Relaxed structures from a DFT study of cyclo[C(CH2CH3)(Si)CHCHCHCH] adsorbed on Ni/Si-terminated NiSi(010) (axes b < a < c)

They can include metastable forms and reference structures, such as a clean host or a free molecule. Learned potentials proposed many of the starting structures, and made any amorphous part.

A slab (C7H9Ni40Si41), relaxed in rev-vdW-DF2 with the first 32 atoms held:
97
Lattice="11.2008 0 0 -5.6004 10.3126 0 0 0 25" pbc="T T F"
Ni 1.742 0.04 6
Ni 7.342 0.04 6
Si -0.473 0.931 6
Si 5.128 0.931 6
Ni 1.058 2.618 6
Ni 6.659 2.618 6
Si 3.273 3.509 6
Si 8.873 3.509 6
Ni 1.742 5.196 6
Ni 7.343 5.196 6
Si -0.473 6.087 6
Si 5.128 6.087 6
Ni 1.058 7.774 6
Ni 6.659 7.774 6
Si -2.328 8.666 6
Si 3.273 8.666 6
Si 2.328 1.647 7.682
Si 7.928 1.647 7.682
Ni -1.058 2.538 7.682
Ni 4.542 2.538 7.682
Si 0.473 4.225 7.682
Si 6.073 4.225 7.682
Ni -1.742 5.117 7.682
Ni 3.858 5.117 7.682
Si -3.273 6.803 7.682
Si 2.328 6.803 7.682
Ni -1.058 7.695 7.682
Ni 4.542 7.695 7.682
Si 0.473 9.382 7.682
Si 6.073 9.382 7.682
Ni -1.742 10.273 7.682
Ni 3.858 10.273 7.682
Ni 7.383 0.042 9.347
Si 5.181 0.956 9.302
Ni 1.04 2.615 9.346
Ni 1.761 5.201 9.339
Si -0.434 6.098 9.307
Ni 6.623 7.791 9.343
Si -2.398 8.675 9.299
Ni 1.706 0.052 9.391
Si 10.704 0.893 9.391
Ni 6.678 2.632 9.37
Si 3.287 3.527 9.351
Si 8.853 3.493 9.351
Ni 7.326 5.214 9.405
Si 5.131 6.092 9.352
Ni 1.082 7.8 9.361
Si 3.309 8.678 9.381
Ni -1.759 5.154 10.92
Ni -1.103 7.72 10.883
Ni -1.713 10.305 10.894
Si 2.38 1.694 10.982
Ni -1.072 2.5 11.026
Ni 4.555 2.538 11.025
Si 0.4 4.229 10.967
Si 2.329 6.775 11.007
Si 0.458 9.425 10.997
Si 7.946 1.553 11.077
Si 6.072 4.194 11.081
Ni 3.903 5.131 11.053
Si -3.284 6.907 11.069
Ni 4.525 7.661 11.086
Si 6.096 9.305 11.13
Ni 3.912 10.185 11.172
Ni 0.876 7.758 12.432
Ni 1.861 0.132 12.492
Ni 1.119 2.736 12.511
Ni 1.672 5.216 12.5
Ni 7.407 5.245 12.487
Si 5.186 0.849 12.631
Ni 6.692 2.598 12.601
Si 3.214 3.546 12.649
Si 8.831 3.504 12.612
Si -0.498 6.004 12.633
Si -2.223 8.728 12.63
Si -0.253 1.024 12.682
Si 5.281 6.111 12.698
Ni 1.72 10.289 12.716
Ni 6.804 7.905 12.837
Si 3.022 8.348 12.774
Si 9.206 0.249 13.95
C 4.76 6.608 14.489
C 3.706 7.739 14.469
C 6.059 7.335 14.775
C 5.862 8.706 14.83
C 4.393 9.038 14.983
H 6.959 6.817 15.117
H 2.816 7.475 15.062
H 4.534 5.775 15.172
H -4.57 9.41 15.158
H 7.975 0.261 16.429
C 4.154 9.298 16.498
H 2.011 8.842 16.557
H 4.817 10.121 16.821
C 2.712 9.627 16.881
H 4.489 8.397 17.046
H 2.62 9.727 17.972

A slab (C7H9Ni40Si41), relaxed in rev-vdW-DF2 with the first 32 atoms held:
97
Lattice="11.2008 0 0 -5.6004 10.3126 0 0 0 25" pbc="T T F"
Ni 1.742 0.04 6
Ni 7.342 0.04 6
Si -0.473 0.931 6
Si 5.128 0.931 6
Ni 1.058 2.618 6
Ni 6.659 2.618 6
Si 3.273 3.509 6
Si 8.873 3.509 6
Ni 1.742 5.196 6
Ni 7.343 5.196 6
Si -0.473 6.087 6
Si 5.128 6.087 6
Ni 1.058 7.774 6
Ni 6.659 7.774 6
Si -2.328 8.666 6
Si 3.273 8.666 6
Si 2.328 1.647 7.682
Si 7.928 1.647 7.682
Ni -1.058 2.538 7.682
Ni 4.542 2.538 7.682
Si 0.473 4.225 7.682
Si 6.073 4.225 7.682
Ni -1.742 5.117 7.682
Ni 3.858 5.117 7.682
Si -3.273 6.803 7.682
Si 2.328 6.803 7.682
Ni -1.058 7.695 7.682
Ni 4.542 7.695 7.682
Si 0.473 9.382 7.682
Si 6.073 9.382 7.682
Ni -1.742 10.273 7.682
Ni 3.858 10.273 7.682
Ni 1.731 0.073 9.327
Si 5.14 0.958 9.328
Si -0.422 6.056 9.317
Si -2.378 8.689 9.289
Ni 7.365 0.051 9.352
Si -0.503 0.937 9.372
Ni 1.045 2.621 9.367
Ni 6.662 2.637 9.364
Si 3.273 3.535 9.359
Si 8.861 3.491 9.355
Ni 1.762 5.208 9.376
Ni 7.329 5.194 9.385
Si 5.111 6.097 9.38
Ni 1.105 7.785 9.379
Ni 6.631 7.789 9.378
Si 3.3 8.678 9.381
Ni -1.044 7.682 10.825
Si 2.323 1.628 11.049
Ni 4.516 2.553 11.007
Si 0.436 4.196 11.022
Ni -1.729 5.085 10.997
Si -3.188 6.819 10.97
Si -5.112 9.419 11.008
Si 0.418 9.427 10.967
Ni -1.746 10.284 10.953
Si 7.92 1.609 11.057
Ni -1.106 2.511 11.081
Si 6.035 4.242 11.073
Ni 3.896 5.161 11.112
Si 2.35 6.819 11.101
Ni 4.532 7.716 11.114
Ni 3.889 10.243 11.12
Ni 7.36 5.288 12.519
Ni 0.889 7.835 12.484
Ni 7.247 0.049 12.568
Ni 1.065 2.643 12.579
Ni 6.618 2.634 12.565
Si 3.158 3.495 12.618
Ni 1.666 5.221 12.552
Ni 6.786 7.855 12.567
Si -2.174 8.582 12.614
Ni -3.725 10.299 12.636
Si 5.121 0.899 12.676
Si -0.386 0.965 12.749
Si 8.727 3.504 12.681
Si -0.481 6.062 12.658
Si 5.253 6.191 12.823
Si 3.06 8.589 12.799
Si 5.761 9.317 13.874
C 4.258 6.43 14.499
C 3.651 7.862 14.526
H 3.481 5.647 14.553
H 2.706 7.827 15.102
H 9.156 0.248 15.446
C 4.675 8.711 15.354
C 5.198 6.431 15.662
H 5.677 5.522 16.029
C 5.431 7.673 16.123
C 4.073 9.879 16.146
H 10.496 0.154 16.589
H 2.219 8.941 16.849
H 6.131 7.93 16.921
C 3.107 9.447 17.253
H 8.358 0.013 17.815
H 3.592 8.759 17.961

A slab (C7H9Ni40Si41), relaxed in rev-vdW-DF2 with the first 32 atoms held:
97
Lattice="11.2008 0 0 -5.6004 10.3126 0 0 0 25" pbc="T T F"
Ni 1.742 0.04 6
Ni 7.342 0.04 6
Si -0.473 0.931 6
Si 5.128 0.931 6
Ni 1.058 2.618 6
Ni 6.659 2.618 6
Si 3.273 3.509 6
Si 8.873 3.509 6
Ni 1.742 5.196 6
Ni 7.343 5.196 6
Si -0.473 6.087 6
Si 5.128 6.087 6
Ni 1.058 7.774 6
Ni 6.659 7.774 6
Si -2.328 8.666 6
Si 3.273 8.666 6
Si 2.328 1.647 7.682
Si 7.928 1.647 7.682
Ni -1.058 2.538 7.682
Ni 4.542 2.538 7.682
Si 0.473 4.225 7.682
Si 6.073 4.225 7.682
Ni -1.742 5.117 7.682
Ni 3.858 5.117 7.682
Si -3.273 6.803 7.682
Si 2.328 6.803 7.682
Ni -1.058 7.695 7.682
Ni 4.542 7.695 7.682
Si 0.473 9.382 7.682
Si 6.073 9.382 7.682
Ni -1.742 10.273 7.682
Ni 3.858 10.273 7.682
Si -0.423 0.899 9.318
Si 8.823 3.532 9.29
Ni 7.332 5.229 9.328
Si -0.459 6.115 9.327
Ni 7.329 0.038 9.384
Ni 1.762 0.052 9.376
Si 5.11 0.941 9.38
Ni 1.104 2.628 9.38
Ni 6.631 2.632 9.379
Si 3.299 3.52 9.38
Ni 1.765 5.207 9.352
Si 5.097 6.094 9.371
Ni 1.061 7.794 9.364
Ni 6.645 7.778 9.367
Si 3.26 8.648 9.354
Si -2.327 8.693 9.359
Ni -1.043 2.525 10.826
Si 8.014 1.662 10.971
Si 0.418 4.271 10.967
Si 6.086 4.262 11.006
Ni -1.745 5.128 10.951
Si -3.275 6.787 11.046
Ni -1.084 7.71 11.007
Si 6.037 9.353 11.022
Ni 3.871 10.24 11
Ni 3.897 0.004 11.113
Si 2.352 1.663 11.102
Ni 4.532 2.559 11.116
Ni 3.887 5.087 11.115
Si 2.319 6.766 11.056
Ni 4.494 7.668 11.08
Si 0.436 9.399 11.074
Ni 7.359 0.133 12.522
Ni 0.892 2.679 12.483
Ni 1.667 0.064 12.552
Ni 6.787 2.7 12.565
Si 9.027 3.428 12.614
Ni 7.477 5.144 12.628
Ni 1.647 5.207 12.567
Ni 1.018 7.79 12.565
Ni 6.666 7.798 12.578
Si -2.441 8.65 12.62
Si -0.478 0.906 12.658
Si -0.479 6.055 12.675
Si 5.213 6.119 12.744
Si 3.125 8.659 12.683
Si 5.253 1.037 12.826
Si 3.062 3.436 12.803
Si 5.773 4.166 13.876
H 3.471 0.501 14.55
C 4.255 1.277 14.501
C 3.659 2.714 14.532
H 2.721 2.693 15.126
C 4.692 3.555 15.355
H 3.452 5.315 15.436
C 5.188 1.271 15.669
H 5.652 0.357 16.044
C 5.434 2.511 16.13
C 4.065 4.713 16.133
H 5.78 6.062 16.108
C 5.079 5.614 16.833
H 6.135 2.755 16.93
H 3.362 4.284 16.872
H 4.578 6.439 17.358
H 5.673 5.059 17.574

A slab (C7H9Ni40Si41), relaxed in rev-vdW-DF2 with the first 32 atoms held:
97
Lattice="11.2008 0 0 -5.6004 10.3126 0 0 0 25" pbc="T T F"
Ni 1.742 0.04 6
Ni 7.342 0.04 6
Si -0.473 0.931 6
Si 5.128 0.931 6
Ni 1.058 2.618 6
Ni 6.659 2.618 6
Si 3.273 3.509 6
Si 8.873 3.509 6
Ni 1.742 5.196 6
Ni 7.343 5.196 6
Si -0.473 6.087 6
Si 5.128 6.087 6
Ni 1.058 7.774 6
Ni 6.659 7.774 6
Si -2.328 8.666 6
Si 3.273 8.666 6
Si 2.328 1.647 7.682
Si 7.928 1.647 7.682
Ni -1.058 2.538 7.682
Ni 4.542 2.538 7.682
Si 0.473 4.225 7.682
Si 6.073 4.225 7.682
Ni -1.742 5.117 7.682
Ni 3.858 5.117 7.682
Si -3.273 6.803 7.682
Si 2.328 6.803 7.682
Ni -1.058 7.695 7.682
Ni 4.542 7.695 7.682
Si 0.473 9.382 7.682
Si 6.073 9.382 7.682
Ni -1.742 10.273 7.682
Ni 3.858 10.273 7.682
Ni 1.738 0.03 9.314
Si -0.463 0.948 9.348
Si 5.184 0.894 9.304
Ni 6.683 2.632 9.347
Si 3.226 3.539 9.305
Ni 1.741 5.229 9.348
Si -0.438 6.094 9.336
Si 5.125 6.135 9.349
Si -2.338 8.662 9.323
Ni 7.36 0.033 9.372
Ni 1.058 2.641 9.398
Si 8.882 3.515 9.365
Ni 7.34 5.218 9.381
Ni 1.073 7.785 9.382
Ni 6.647 7.802 9.379
Si 3.282 8.638 9.387
Ni 4.56 2.517 10.835
Si 2.383 1.545 10.954
Si 7.965 1.653 11.029
Si 5.989 4.268 11.006
Ni -1.705 5.137 10.992
Ni 3.844 5.175 10.981
Si -3.236 6.83 11.007
Ni -1.066 7.695 11.004
Si 0.44 9.393 11.044
Ni -1.714 10.222 10.985
Ni 3.859 10.285 11.012
Ni -1.021 2.55 11.077
Si 0.517 4.25 11.104
Si 2.267 6.754 11.148
Si 6.067 9.406 11.064
Ni 4.469 7.723 11.164
Ni 1.231 2.56 12.536
Ni 6.639 2.684 12.47
Si 3.458 3.568 12.526
Ni 7.315 5.268 12.47
Ni 7.197 0.165 12.588
Si 8.762 3.544 12.634
Ni 0.987 7.844 12.614
Ni 6.678 7.806 12.551
Si -0.408 0.908 12.673
Si 4.989 1.081 12.717
Si -0.416 6.062 12.661
Si -2.405 8.62 12.673
Si 3.098 8.779 12.678
Ni 1.733 0.063 12.759
Si 5.139 6.113 12.776
Ni 1.712 5.123 12.856
Si 2.9 1.617 13.987
C 4.298 3.895 14.257
H 5.284 3.419 14.386
C 4.28 5.426 14.399
C 2.797 5.648 14.605
C 2.143 4.437 14.903
H 2.393 6.627 14.869
C 3.151 3.302 15.106
H 4.86 5.8 15.268
H 1.148 4.392 15.356
H 5.423 2.218 16.415
H 4.124 1.008 16.481
C 3.417 3.071 16.598
C 4.453 1.984 16.878
H 3.749 4.027 17.047
H 2.463 2.814 17.091
H 4.615 1.864 17.958
